Relaxed point defects in SiC (P63mc)

Each is one defect in a periodic cell, named by the atoms that it adds and removes. Nearby atoms may have rearranged, and its site needn't be the most stable one. Unless it was free, the lattice is the bulk crystal's, which may come from another functional.

Be in place of one Si atom (BeC32Si31, atomic moments summing to 1.2 μB), loosely relaxed in r2SCAN:
64
Lattice="7.6885 2.6634 -5.0481 -1.5377 7.9901 -5.0481 7.6885 2.6634 5.0481" pbc="T T T"
C 4.611 9.768 -8.179
C 7.684 9.768 -8.178
Si 3.072 8.883 -7.552
Si 6.149 8.877 -7.553
C 4.608 6.217 -5.66
C 7.686 6.23 -5.675
C 3.069 8.878 -5.658
C 6.148 8.871 -5.659
C 9.223 8.876 -5.658
C 10.763 11.545 -5.659
Si 4.635 4.444 -5.021
Si -0.019 7.125 -5.02
Si 3.069 7.106 -5.025
Si 6.158 7.08 -5.021
Si 9.217 7.074 -5.018
Si 4.605 9.767 -5.023
Si 7.684 9.768 -5.023
Si 10.772 9.761 -5.02
Si 12.321 12.449 -5.019
Be 7.687 4.443 -4.945
C 1.538 4.441 -3.132
C 4.615 4.44 -3.131
C 7.688 4.438 -3.127
C 10.759 4.441 -3.131
C 3.074 7.103 -3.131
C 6.149 7.098 -3.131
C 9.224 7.101 -3.13
C 12.299 7.105 -3.135
C 4.612 9.764 -3.133
C 7.683 9.764 -3.132
C 10.76 9.767 -3.132
C 13.835 9.765 -3.135
Si -0.002 3.545 -2.488
Si 3.079 3.554 -2.504
Si 6.177 3.565 -2.513
Si 9.201 3.565 -2.514
Si 1.532 6.216 -2.506
Si 4.615 6.212 -2.504
Si 7.688 6.184 -2.513
Si 10.764 6.215 -2.504
Si 3.07 8.882 -2.506
Si 6.15 8.872 -2.505
Si 9.219 8.877 -2.503
Si 12.3 8.878 -2.504
C 1.556 0.876 -0.624
C 6.151 3.546 -0.607
C 9.23 3.547 -0.608
C 3.078 3.553 -0.611
C 4.617 6.212 -0.609
C 7.693 6.216 -0.607
C 10.767 6.219 -0.609
C 13.821 6.207 -0.626
C 6.151 8.873 -0.612
C 9.222 8.882 -0.609
Si 3.045 1.78 0.027
Si 4.617 4.434 0.022
Si 7.688 4.438 0.018
Si 10.758 4.44 0.024
Si 6.156 7.101 0.022
Si 9.219 7.107 0.026
C 7.686 4.438 1.912
C 10.762 4.444 1.915
Si 6.154 3.555 2.561
Si 9.22 3.555 2.564

Be in place of one Si atom (BeC32Si31, charge -1, atomic moments summing to 0.6 μB), loosely relaxed in r2SCAN:
64
Lattice="7.6885 2.6634 -5.0481 -1.5377 7.9901 -5.0481 7.6885 2.6634 5.0481" pbc="T T T"
C 4.612 9.771 -8.178
C 7.687 9.766 -8.18
Si 6.149 8.882 -7.552
Si 3.072 8.886 -7.548
C 4.609 6.219 -5.658
C 7.67 6.235 -5.67
C 3.078 8.88 -5.653
C 6.146 8.885 -5.655
C 9.224 8.874 -5.656
C 10.767 11.545 -5.657
Si 4.632 4.442 -5.025
Be 7.762 4.431 -4.969
Si 0.003 7.134 -5.033
Si 3.073 7.103 -5.03
Si 6.167 7.09 -5.03
Si 9.21 7.065 -5.024
Si 4.611 9.77 -5.028
Si 7.687 9.768 -5.023
Si 10.772 9.762 -5.021
Si 12.332 12.454 -5.02
C 1.535 4.437 -3.13
C 4.611 4.441 -3.13
C 7.69 4.436 -3.121
C 10.76 4.439 -3.132
C 3.072 7.102 -3.13
C 6.147 7.102 -3.132
C 9.219 7.099 -3.131
C 12.293 7.107 -3.135
C 4.611 9.767 -3.131
C 7.684 9.766 -3.131
C 10.757 9.769 -3.13
C 13.831 9.769 -3.135
Si -0.011 3.545 -2.48
Si 3.074 3.551 -2.501
Si 6.176 3.572 -2.515
Si 9.197 3.564 -2.517
Si 1.528 6.214 -2.506
Si 4.613 6.214 -2.507
Si 7.681 6.18 -2.518
Si 10.757 6.212 -2.506
Si 3.069 8.884 -2.508
Si 6.149 8.876 -2.504
Si 9.216 8.873 -2.501
Si 12.297 8.881 -2.504
C 1.542 0.879 -0.606
C 3.074 3.545 -0.607
C 9.233 3.547 -0.606
C 6.146 3.552 -0.604
C 4.614 6.213 -0.609
C 7.688 6.216 -0.606
C 10.76 6.212 -0.607
C 13.798 6.205 -0.629
C 6.157 8.877 -0.61
C 9.227 8.871 -0.606
Si 3.045 1.758 0.015
Si 4.612 4.432 0.02
Si 7.69 4.438 0.02
Si 10.762 4.438 0.026
Si 6.158 7.104 0.021
Si 9.223 7.102 0.022
C 7.687 4.44 1.914
C 10.76 4.442 1.919
Si 6.149 3.561 2.559
Si 9.215 3.555 2.587

Rh in place of one Si atom (C32RhSi31, charge -1, atomic moments summing to 1.3 μB), relaxed in r2SCAN:
64
Lattice="7.6885 2.6634 -5.0481 -1.5377 7.9901 -5.0481 7.6885 2.6634 5.0481" pbc="T T T"
C 4.61 9.768 -8.179
C 7.693 9.76 -8.175
Si 3.081 8.882 -7.545
Si 6.148 8.887 -7.548
C 4.612 6.214 -5.654
C 7.681 6.415 -5.695
C 3.11 8.879 -5.654
C 6.142 8.908 -5.657
C 9.243 8.896 -5.654
C 10.756 11.515 -5.654
Rh 7.695 4.435 -5.098
Si 4.586 4.433 -5.027
Si 0.015 7.084 -5.024
Si 3.077 7.1 -5.033
Si 6.141 7.127 -5.025
Si 9.228 7.115 -5.023
Si 4.621 9.775 -5.026
Si 7.692 9.761 -5.03
Si 10.765 9.764 -5.022
Si 12.29 12.419 -5.025
C 1.543 4.444 -3.138
C 4.603 4.44 -3.129
C 7.69 4.441 -3.054
C 10.771 4.437 -3.126
C 3.075 7.102 -3.136
C 6.143 7.11 -3.128
C 9.223 7.104 -3.129
C 12.284 7.111 -3.141
C 4.612 9.758 -3.139
C 7.689 9.752 -3.14
C 10.761 9.767 -3.124
C 13.823 9.776 -3.141
Si 3.071 3.549 -2.5
Si -0.006 3.589 -2.495
Si 6.148 3.555 -2.505
Si 9.228 3.55 -2.502
Si 1.542 6.215 -2.499
Si 4.611 6.215 -2.506
Si 7.684 6.216 -2.505
Si 10.755 6.213 -2.499
Si 3.077 8.873 -2.499
Si 6.15 8.882 -2.5
Si 9.226 8.871 -2.497
Si 12.299 8.879 -2.498
C 13.657 6.116 -0.654
C 1.719 0.781 -0.646
C 3.076 3.55 -0.605
C 6.15 3.565 -0.586
C 9.22 3.554 -0.586
C 4.609 6.215 -0.611
C 7.675 6.209 -0.588
C 10.732 6.206 -0.608
C 9.241 8.847 -0.605
C 6.151 8.875 -0.606
Si 3.098 1.77 0.024
Si 4.603 4.446 0.019
Si 7.685 4.441 0.046
Si 10.769 4.437 0.018
Si 6.139 7.105 0.019
Si 9.22 7.09 0.022
C 10.775 4.444 1.909
C 7.684 4.44 1.976
Si 6.114 3.535 2.554
Si 9.257 3.532 2.553

Rh in place of one Si atom (C32RhSi31, charge +1), relaxed in r2SCAN:
64
Lattice="7.6885 2.6634 -5.0481 -1.5377 7.9901 -5.0481 7.6885 2.6634 5.0481" pbc="T T T"
C 4.613 9.769 -8.166
C 7.692 9.766 -8.165
Si 3.077 8.882 -7.544
Si 6.151 8.883 -7.541
C 7.692 6.331 -5.68
C 3.088 8.881 -5.651
C 6.152 8.889 -5.651
C 9.23 8.894 -5.653
C 10.759 11.541 -5.653
C 4.615 6.221 -5.646
Rh 7.69 4.446 -5.082
Si 4.576 4.461 -5
Si 0.009 7.069 -5.002
Si 3.076 7.109 -5.019
Si 6.119 7.135 -4.999
Si 9.263 7.129 -4.998
Si 4.616 9.773 -5.02
Si 7.69 9.77 -5.02
Si 10.772 9.768 -5.012
Si 12.303 12.396 -4.998
C 4.607 4.449 -3.117
C 7.689 4.446 -3.061
C 10.771 4.447 -3.117
C 1.546 4.45 -3.131
C 3.077 7.109 -3.127
C 6.146 7.114 -3.116
C 9.23 7.112 -3.118
C 12.294 7.116 -3.131
C 4.614 9.764 -3.131
C 7.691 9.762 -3.13
C 10.765 9.772 -3.121
C 13.83 9.778 -3.13
Si 6.133 3.548 -2.492
Si 9.246 3.547 -2.491
Si 0 3.581 -2.531
Si 3.074 3.557 -2.495
Si 1.546 6.221 -2.499
Si 4.609 6.224 -2.49
Si 7.689 6.242 -2.492
Si 10.767 6.223 -2.494
Si 3.08 8.879 -2.499
Si 6.152 8.888 -2.494
Si 9.231 8.885 -2.496
Si 12.301 8.886 -2.494
C 1.64 0.836 -0.632
C 3.082 3.558 -0.599
C 6.159 3.561 -0.588
C 9.223 3.561 -0.588
C 4.614 6.221 -0.6
C 7.69 6.214 -0.588
C 10.761 6.219 -0.604
C 13.747 6.165 -0.633
C 6.155 8.88 -0.598
C 9.235 8.876 -0.603
Si 3.116 1.797 0.046
Si 7.69 4.445 0.032
Si 10.768 4.446 0.027
Si 4.615 4.453 0.026
Si 6.146 7.104 0.027
Si 9.229 7.107 0.028
C 10.775 4.451 1.918
C 7.69 4.446 1.955
Si 6.132 3.547 2.517
Si 9.249 3.546 2.519

Rh in place of one Si atom (C32RhSi31, charge -3, atomic moments summing to 1.4 μB), loosely relaxed in r2SCAN:
64
Lattice="7.6885 2.6634 -5.0481 -1.5377 7.9901 -5.0481 7.6885 2.6634 5.0481" pbc="T T T"
C 4.608 9.772 -8.187
C 7.698 9.762 -8.183
Si 3.076 8.884 -7.55
Si 6.148 8.89 -7.554
C 7.676 6.37 -5.758
C 4.608 6.218 -5.663
C 3.097 8.875 -5.658
C 6.142 8.905 -5.661
C 9.248 8.879 -5.657
C 10.772 11.521 -5.658
Si 0.001 7.134 -5.041
Si 3.074 7.102 -5.041
Si 6.172 7.095 -5.049
Si 9.193 7.073 -5.043
Si 7.701 9.75 -5.026
Si 4.61 9.767 -5.025
Si 10.766 9.763 -5.033
Si 12.309 12.471 -5.044
Rh 7.67 4.449 -4.799
C 1.548 4.44 -3.147
C 4.61 4.436 -3.141
C 10.771 4.432 -3.134
C 3.077 7.101 -3.139
C 6.152 7.105 -3.141
C 9.218 7.102 -3.138
C 12.279 7.116 -3.149
C 7.686 9.75 -3.144
C 4.616 9.755 -3.148
C 10.756 9.769 -3.135
C 13.815 9.778 -3.148
C 7.702 4.43 -2.737
Si 9.23 3.548 -2.469
Si -0.008 3.558 -2.512
Si 3.075 3.551 -2.509
Si 6.16 3.555 -2.479
Si 1.538 6.206 -2.503
Si 4.622 6.209 -2.52
Si 7.689 6.203 -2.48
Si 10.752 6.209 -2.505
Si 3.083 8.881 -2.503
Si 6.15 8.878 -2.51
Si 9.221 8.872 -2.502
Si 12.296 8.88 -2.507
C 1.664 0.815 -0.691
C 13.698 6.147 -0.709
C 3.069 3.548 -0.614
C 6.105 3.538 -0.574
C 9.273 3.523 -0.569
C 4.615 6.213 -0.619
C 10.735 6.207 -0.611
C 7.676 6.26 -0.574
C 6.15 8.884 -0.614
C 9.238 8.859 -0.609
Si 3.048 1.758 0.008
Si 4.592 4.436 0.02
Si 7.688 4.439 -0.034
Si 10.783 4.434 0.022
Si 6.142 7.121 0.021
Si 9.222 7.103 0.024
Si 12.317 7.087 -0.001
C 7.684 4.441 1.882
C 10.775 4.449 1.905
Si 6.141 3.554 2.536
Si 9.226 3.55 2.543

Rh in place of one Si atom (C32RhSi31, charge -2, atomic moments summing to 2 μB), relaxed in r2SCAN:
64
Lattice="7.6885 2.6634 -5.0481 -1.5377 7.9901 -5.0481 7.6885 2.6634 5.0481" pbc="T T T"
C 4.609 9.774 -8.183
C 7.692 9.766 -8.179
Si 6.147 8.889 -7.551
Si 3.08 8.884 -7.548
C 4.613 6.214 -5.658
C 7.681 6.4 -5.73
C 3.107 8.877 -5.655
C 6.142 8.909 -5.659
C 9.244 8.892 -5.656
C 10.76 11.517 -5.657
Rh 7.695 4.435 -4.976
Si 0.012 7.106 -5.035
Si 3.078 7.1 -5.037
Si 6.158 7.114 -5.038
Si 9.212 7.1 -5.034
Si 4.616 9.772 -5.023
Si 7.695 9.758 -5.027
Si 10.765 9.764 -5.028
Si 12.296 12.441 -5.035
C 1.546 4.443 -3.14
C 4.609 4.439 -3.134
C 10.765 4.435 -3.131
C 3.075 7.102 -3.139
C 6.148 7.104 -3.134
C 9.217 7.101 -3.134
C 12.281 7.113 -3.143
C 7.687 9.749 -3.142
C 4.613 9.756 -3.141
C 10.759 9.768 -3.13
C 13.819 9.777 -3.143
C 7.687 4.439 -2.898
Si -0.006 3.571 -2.503
Si 3.075 3.551 -2.505
Si 6.156 3.559 -2.48
Si 9.218 3.555 -2.479
Si 1.539 6.213 -2.502
Si 4.616 6.212 -2.513
Si 7.684 6.205 -2.48
Si 10.751 6.211 -2.503
Si 3.077 8.877 -2.502
Si 6.149 8.877 -2.505
Si 9.223 8.87 -2.499
Si 12.298 8.88 -2.502
C 1.708 0.788 -0.682
C 13.674 6.127 -0.682
C 3.072 3.548 -0.609
C 9.244 3.54 -0.576
C 6.125 3.551 -0.576
C 4.612 6.214 -0.614
C 7.675 6.235 -0.576
C 10.732 6.205 -0.61
C 9.242 8.849 -0.606
C 6.151 8.881 -0.61
Si 3.078 1.762 0.014
Si 4.597 4.441 0.021
Si 7.684 4.441 0.015
Si 10.774 4.436 0.021
Si 6.141 7.114 0.021
Si 9.221 7.095 0.025
Si 12.294 7.089 0.01
C 7.686 4.44 1.922
C 10.777 4.448 1.906
Si 6.13 3.545 2.545
Si 9.243 3.541 2.545

Rh in place of one Si atom (C32RhSi31, atomic moments summing to 0.7 μB), relaxed in r2SCAN:
64
Lattice="7.6885 2.6634 -5.0481 -1.5377 7.9901 -5.0481 7.6885 2.6634 5.0481" pbc="T T T"
C 4.611 9.77 -8.175
C 7.692 9.759 -8.174
Si 3.078 8.881 -7.548
Si 6.148 8.885 -7.547
C 4.607 6.217 -5.655
C 7.656 6.351 -5.685
C 3.109 8.878 -5.655
C 6.146 8.899 -5.655
C 9.229 8.887 -5.658
C 10.757 11.533 -5.659
Rh 7.718 4.42 -5.112
Si 4.574 4.452 -5.014
Si 0.025 7.07 -5.017
Si 3.073 7.103 -5.031
Si 6.12 7.127 -5.014
Si 9.239 7.111 -5.013
Si 4.622 9.774 -5.026
Si 7.686 9.762 -5.028
Si 10.765 9.764 -5.02
Si 12.299 12.413 -5.013
C 1.538 4.442 -3.133
C 4.599 4.444 -3.123
C 7.688 4.439 -3.07
C 10.771 4.438 -3.125
C 3.072 7.104 -3.135
C 6.139 7.111 -3.123
C 9.221 7.101 -3.127
C 12.283 7.112 -3.14
C 4.61 9.763 -3.134
C 7.688 9.752 -3.14
C 10.758 9.768 -3.127
C 13.821 9.776 -3.139
Si 3.068 3.547 -2.498
Si 9.234 3.546 -2.503
Si -0.012 3.579 -2.516
Si 6.139 3.555 -2.503
Si 1.54 6.214 -2.504
Si 4.605 6.219 -2.5
Si 7.679 6.222 -2.503
Si 10.756 6.212 -2.498
Si 3.076 8.875 -2.504
Si 6.15 8.885 -2.498
Si 9.225 8.873 -2.499
Si 12.294 8.881 -2.501
C 1.72 0.783 -0.647
C 3.075 3.545 -0.603
C 6.152 3.563 -0.59
C 9.221 3.553 -0.592
C 4.607 6.218 -0.609
C 7.678 6.208 -0.59
C 10.741 6.207 -0.607
C 13.702 6.173 -0.638
C 9.242 8.848 -0.607
C 6.155 8.881 -0.603
Si 3.116 1.769 0.031
Si 4.604 4.448 0.02
Si 7.686 4.44 0.036
Si 10.765 4.441 0.02
Si 6.137 7.105 0.02
Si 9.222 7.09 0.023
C 10.775 4.445 1.908
C 7.689 4.437 1.966
Si 6.119 3.547 2.532
Si 9.261 3.531 2.54

Pd in place of one Si atom (C32PdSi31, charge -2, atomic moments summing to 1.3 μB), loosely relaxed in r2SCAN:
64
Lattice="7.6885 2.6634 -5.0481 -1.5377 7.9901 -5.0481 7.6885 2.6634 5.0481" pbc="T T T"
C 4.614 9.777 -8.189
C 7.697 9.766 -8.176
Si 3.08 8.887 -7.552
Si 6.151 8.89 -7.555
C 4.609 6.217 -5.663
C 7.675 6.39 -5.749
C 3.098 8.876 -5.659
C 6.145 8.903 -5.66
C 9.244 8.881 -5.656
C 10.763 11.517 -5.657
Si 0.008 7.112 -5.029
Si 3.077 7.102 -5.037
Si 6.157 7.109 -5.042
Si 9.208 7.088 -5.033
Si 4.615 9.766 -5.028
Si 7.7 9.754 -5.021
Si 10.766 9.761 -5.028
Si 12.296 12.449 -5.046
Pd 7.639 4.427 -4.903
C 12.278 7.118 -3.155
C 4.618 9.752 -3.151
C 1.549 4.442 -3.141
C 4.619 4.438 -3.143
C 10.773 4.435 -3.126
C 3.077 7.101 -3.138
C 6.156 7.1 -3.136
C 9.219 7.102 -3.133
C 7.689 9.751 -3.137
C 10.759 9.771 -3.132
C 13.817 9.778 -3.145
C 7.722 4.436 -2.81
Si -0.01 3.564 -2.516
Si 3.08 3.552 -2.507
Si 6.169 3.558 -2.476
Si 9.239 3.55 -2.457
Si 1.54 6.209 -2.501
Si 4.62 6.21 -2.519
Si 7.696 6.205 -2.467
Si 10.755 6.212 -2.503
Si 3.084 8.88 -2.503
Si 6.152 8.877 -2.509
Si 9.225 8.873 -2.501
Si 12.296 8.88 -2.508
C 1.686 0.805 -0.67
C 13.647 6.122 -0.731
C 3.07 3.547 -0.611
C 6.122 3.544 -0.574
C 9.265 3.526 -0.565
C 4.614 6.215 -0.62
C 10.726 6.208 -0.608
C 7.674 6.251 -0.57
C 6.15 8.885 -0.613
C 9.238 8.861 -0.607
Si 3.072 1.764 0.021
Si 4.597 4.442 0.016
Si 7.691 4.441 -0.009
Si 10.776 4.434 0.026
Si 6.139 7.118 0.022
Si 9.218 7.104 0.028
Si 12.292 7.089 -0.004
C 7.683 4.441 1.902
C 10.775 4.448 1.911
Si 6.127 3.548 2.524
Si 9.229 3.548 2.544

Pd in place of one Si atom (C32PdSi31, atomic moments summing to 1.3 μB), loosely relaxed in r2SCAN:
64
Lattice="7.6885 2.6634 -5.0481 -1.5377 7.9901 -5.0481 7.6885 2.6634 5.0481" pbc="T T T"
C 4.617 9.779 -8.185
C 7.693 9.766 -8.179
Si 3.079 8.886 -7.554
Si 6.152 8.888 -7.553
C 4.608 6.215 -5.658
C 7.659 6.373 -5.68
C 3.103 8.875 -5.662
C 6.146 8.897 -5.662
C 9.23 8.882 -5.66
C 10.757 11.525 -5.66
Si 4.579 4.444 -5.029
Pd 7.683 4.427 -5.032
Si 0.017 7.07 -5.024
Si 3.074 7.101 -5.03
Si 6.117 7.13 -5.009
Si 9.24 7.106 -5.005
Si 4.62 9.769 -5.031
Si 7.689 9.76 -5.028
Si 10.767 9.76 -5.019
Si 12.301 12.411 -5.029
C 1.54 4.442 -3.129
C 4.609 4.442 -3.133
C 10.773 4.438 -3.13
C 3.073 7.102 -3.135
C 6.143 7.109 -3.121
C 9.225 7.107 -3.122
C 12.282 7.113 -3.147
C 4.614 9.756 -3.147
C 7.687 9.751 -3.143
C 10.76 9.772 -3.127
C 13.822 9.777 -3.136
C 7.715 4.469 -2.963
Si 3.071 3.547 -2.502
Si 9.249 3.549 -2.484
Si -0.014 3.568 -2.517
Si 6.147 3.561 -2.495
Si 1.539 6.214 -2.504
Si 4.609 6.216 -2.504
Si 7.688 6.243 -2.474
Si 10.76 6.212 -2.5
Si 3.08 8.876 -2.508
Si 6.15 8.883 -2.503
Si 9.226 8.878 -2.5
Si 12.297 8.881 -2.504
C 1.705 0.773 -0.662
C 13.671 6.133 -0.699
C 3.071 3.543 -0.607
C 9.231 3.547 -0.584
C 6.149 3.559 -0.587
C 4.607 6.213 -0.612
C 7.678 6.226 -0.578
C 10.738 6.206 -0.608
C 6.152 8.874 -0.608
C 9.243 8.852 -0.607
Si 3.104 1.767 0.026
Si 4.601 4.445 0.017
Si 7.69 4.444 0.025
Si 10.768 4.437 0.022
Si 6.136 7.105 0.025
Si 9.221 7.096 0.03
C 7.684 4.438 1.941
C 10.772 4.444 1.908
Si 6.121 3.54 2.511
Si 9.242 3.532 2.531

Pd in place of one Si atom (C32PdSi31, charge +2), relaxed in r2SCAN:
64
Lattice="7.6885 2.6634 -5.0481 -1.5377 7.9901 -5.0481 7.6885 2.6634 5.0481" pbc="T T T"
C 4.614 9.766 -8.164
C 7.692 9.765 -8.164
Si 3.075 8.88 -7.547
Si 6.153 8.881 -7.541
C 7.692 6.371 -5.685
C 3.087 8.879 -5.654
C 6.153 8.885 -5.654
C 9.227 8.896 -5.656
C 10.756 11.542 -5.657
C 4.614 6.222 -5.648
Pd 7.69 4.446 -5.1
Si 4.567 4.473 -4.988
Si 0.005 7.059 -4.993
Si 3.074 7.11 -5.015
Si 6.105 7.137 -4.988
Si 9.277 7.132 -4.987
Si 4.614 9.771 -5.019
Si 7.688 9.77 -5.019
Si 10.778 9.765 -5.005
Si 12.307 12.381 -4.988
C 4.605 4.449 -3.113
C 7.688 4.446 -3.052
C 10.773 4.448 -3.117
C 1.548 4.452 -3.132
C 3.078 7.108 -3.126
C 6.144 7.115 -3.112
C 9.233 7.112 -3.115
C 12.293 7.116 -3.132
C 4.614 9.761 -3.133
C 7.69 9.76 -3.132
C 10.766 9.772 -3.12
C 13.829 9.779 -3.132
Si 6.12 3.54 -2.495
Si 9.259 3.54 -2.495
Si 0 3.589 -2.539
Si 3.072 3.556 -2.495
Si 1.548 6.221 -2.501
Si 4.608 6.225 -2.486
Si 10.77 6.223 -2.493
Si 7.689 6.258 -2.494
Si 3.081 8.877 -2.502
Si 6.152 8.89 -2.494
Si 9.231 8.888 -2.497
Si 12.301 8.886 -2.496
C 1.674 0.817 -0.639
C 3.083 3.558 -0.6
C 6.164 3.561 -0.589
C 9.219 3.563 -0.589
C 13.713 6.144 -0.639
C 4.614 6.221 -0.6
C 7.693 6.21 -0.588
C 10.765 6.221 -0.606
C 6.156 8.879 -0.6
C 9.236 8.879 -0.605
Si 7.69 4.445 0.03
Si 10.767 4.448 0.028
Si 4.615 4.456 0.027
Si 6.143 7.102 0.027
Si 9.229 7.11 0.03
Si 3.124 1.805 0.055
C 10.775 4.452 1.915
C 7.69 4.447 1.967
Si 6.127 3.543 2.507
Si 9.254 3.542 2.509

Pd in place of one Si atom (C32PdSi31, charge -4), relaxed in r2SCAN:
64
Lattice="7.6885 2.6634 -5.0481 -1.5377 7.9901 -5.0481 7.6885 2.6634 5.0481" pbc="T T T"
C 4.598 9.767 -8.185
C 7.689 9.757 -8.18
Si 6.139 8.887 -7.551
Si 3.067 8.884 -7.542
C 7.668 6.442 -5.77
C 4.595 6.216 -5.665
C 3.101 8.877 -5.65
C 6.128 8.909 -5.66
C 9.249 8.874 -5.649
C 10.769 11.503 -5.65
Si -0.019 7.14 -5.041
Si 3.062 7.099 -5.042
Si 6.169 7.082 -5.05
Si 9.178 7.062 -5.043
Si 7.693 9.742 -5.034
Si 4.607 9.768 -5.028
Si 10.756 9.758 -5.03
Si 12.306 12.478 -5.043
Pd 7.682 4.397 -4.894
C 12.267 7.116 -3.155
C 7.674 9.74 -3.152
C 4.61 9.75 -3.151
C 13.804 9.774 -3.153
C 1.54 4.435 -3.147
C 4.599 4.433 -3.143
C 10.764 4.429 -3.133
C 3.067 7.097 -3.138
C 6.141 7.101 -3.142
C 9.208 7.099 -3.136
C 10.744 9.766 -3.13
C 7.687 4.435 -2.782
Si 3.066 3.546 -2.512
Si -0.016 3.558 -2.495
Si 6.161 3.561 -2.494
Si 9.206 3.554 -2.485
Si 1.528 6.2 -2.496
Si 4.615 6.203 -2.523
Si 7.677 6.191 -2.485
Si 10.742 6.205 -2.502
Si 3.076 8.879 -2.495
Si 6.141 8.872 -2.513
Si 9.207 8.867 -2.492
Si 12.286 8.877 -2.507
C 1.753 0.756 -0.73
C 13.603 6.096 -0.733
C 3.064 3.544 -0.618
C 6.096 3.538 -0.581
C 9.263 3.52 -0.577
C 4.604 6.208 -0.621
C 10.712 6.204 -0.61
C 7.662 6.254 -0.578
C 9.228 8.843 -0.6
C 6.14 8.873 -0.619
Si 3.033 1.754 0.006
Si 4.584 4.431 0.015
Si 7.677 4.435 -0.032
Si 10.779 4.432 0.015
Si 6.132 7.115 0.016
Si 9.21 7.093 0.023
Si 12.314 7.082 -0.002
C 7.674 4.437 1.88
C 10.769 4.448 1.896
Si 6.125 3.545 2.547
Si 9.226 3.54 2.547

Pd in place of one Si atom (C32PdSi31, charge -3, atomic moments summing to 0.7 μB), relaxed in r2SCAN:
64
Lattice="7.6885 2.6634 -5.0481 -1.5377 7.9901 -5.0481 7.6885 2.6634 5.0481" pbc="T T T"
C 4.615 9.779 -8.191
C 7.699 9.764 -8.185
Si 6.152 8.892 -7.556
Si 3.081 8.888 -7.55
C 7.667 6.397 -5.753
C 4.607 6.214 -5.666
C 3.118 8.877 -5.658
C 6.147 8.907 -5.661
C 9.247 8.876 -5.66
C 10.77 11.515 -5.659
Si 0.019 7.123 -5.047
Si 3.076 7.101 -5.045
Si 6.164 7.091 -5.042
Si 9.2 7.073 -5.041
Si 7.7 9.75 -5.028
Si 4.623 9.769 -5.029
Si 10.766 9.76 -5.033
Si 12.306 12.461 -5.048
Pd 7.666 4.425 -4.899
C 12.277 7.118 -3.154
C 4.619 9.754 -3.15
C 1.545 4.439 -3.143
C 4.608 4.439 -3.14
C 10.775 4.431 -3.136
C 3.077 7.101 -3.143
C 6.15 7.105 -3.139
C 9.217 7.098 -3.139
C 7.686 9.744 -3.148
C 10.756 9.77 -3.135
C 13.816 9.778 -3.149
C 7.703 4.442 -2.787
Si 3.075 3.549 -2.511
Si -0.01 3.555 -2.512
Si 6.165 3.57 -2.484
Si 9.226 3.557 -2.476
Si 1.539 6.208 -2.506
Si 4.621 6.21 -2.521
Si 7.684 6.2 -2.475
Si 10.753 6.206 -2.505
Si 3.083 8.88 -2.505
Si 6.152 8.877 -2.511
Si 9.221 8.869 -2.5
Si 12.296 8.88 -2.508
C 1.754 0.762 -0.714
C 13.646 6.126 -0.727
C 3.071 3.541 -0.616
C 6.112 3.541 -0.578
C 9.271 3.523 -0.575
C 4.615 6.212 -0.621
C 10.727 6.202 -0.611
C 7.674 6.256 -0.575
C 9.248 8.841 -0.608
C 6.155 8.884 -0.615
Si 3.065 1.747 0.003
Si 4.594 4.435 0.016
Si 7.69 4.439 -0.026
Si 10.781 4.435 0.02
Si 6.143 7.12 0.018
Si 9.222 7.092 0.024
Si 12.314 7.089 0.002
C 7.687 4.436 1.888
C 10.78 4.45 1.9
Si 6.135 3.55 2.531
Si 9.24 3.54 2.553

Pd in place of one Si atom (C32PdSi31, charge -1, atomic moments summing to 2 μB), relaxed in r2SCAN:
64
Lattice="7.6885 2.6634 -5.0481 -1.5377 7.9901 -5.0481 7.6885 2.6634 5.0481" pbc="T T T"
C 4.61 9.772 -8.181
C 7.691 9.765 -8.177
Si 3.079 8.881 -7.55
Si 6.147 8.886 -7.551
C 4.613 6.214 -5.656
C 7.684 6.413 -5.728
C 3.104 8.876 -5.657
C 6.143 8.904 -5.659
C 9.241 8.894 -5.658
C 10.757 11.52 -5.658
Si 4.592 4.433 -5.03
Pd 7.691 4.437 -5.003
Si 0.014 7.09 -5.029
Si 3.078 7.1 -5.035
Si 6.145 7.122 -5.03
Si 9.227 7.112 -5.028
Si 4.615 9.771 -5.024
Si 7.693 9.759 -5.027
Si 10.766 9.764 -5.025
Si 12.293 12.423 -5.028
C 1.545 4.443 -3.141
C 4.609 4.44 -3.131
C 10.765 4.436 -3.129
C 3.076 7.102 -3.138
C 6.147 7.105 -3.131
C 9.219 7.101 -3.133
C 12.283 7.112 -3.142
C 4.612 9.756 -3.141
C 7.687 9.75 -3.141
C 10.76 9.767 -3.129
C 13.821 9.776 -3.142
C 7.686 4.439 -2.915
Si 9.228 3.549 -2.479
Si -0.005 3.574 -2.514
Si 3.073 3.551 -2.504
Si 6.145 3.552 -2.479
Si 1.541 6.213 -2.504
Si 4.613 6.214 -2.508
Si 7.684 6.218 -2.479
Si 10.754 6.213 -2.503
Si 3.077 8.875 -2.504
Si 6.149 8.879 -2.504
Si 9.224 8.872 -2.502
Si 12.298 8.879 -2.502
C 1.715 0.785 -0.679
C 13.664 6.118 -0.68
C 3.073 3.549 -0.608
C 9.237 3.544 -0.579
C 6.132 3.552 -0.578
C 4.612 6.215 -0.612
C 7.678 6.228 -0.578
C 10.737 6.207 -0.611
C 6.151 8.88 -0.608
C 9.241 8.853 -0.609
Si 3.093 1.769 0.019
Si 4.601 4.443 0.022
Si 7.684 4.44 0.021
Si 10.771 4.437 0.021
Si 6.14 7.11 0.022
Si 9.222 7.096 0.024
C 7.685 4.44 1.933
C 10.775 4.447 1.907
Si 6.128 3.543 2.534
Si 9.245 3.54 2.534
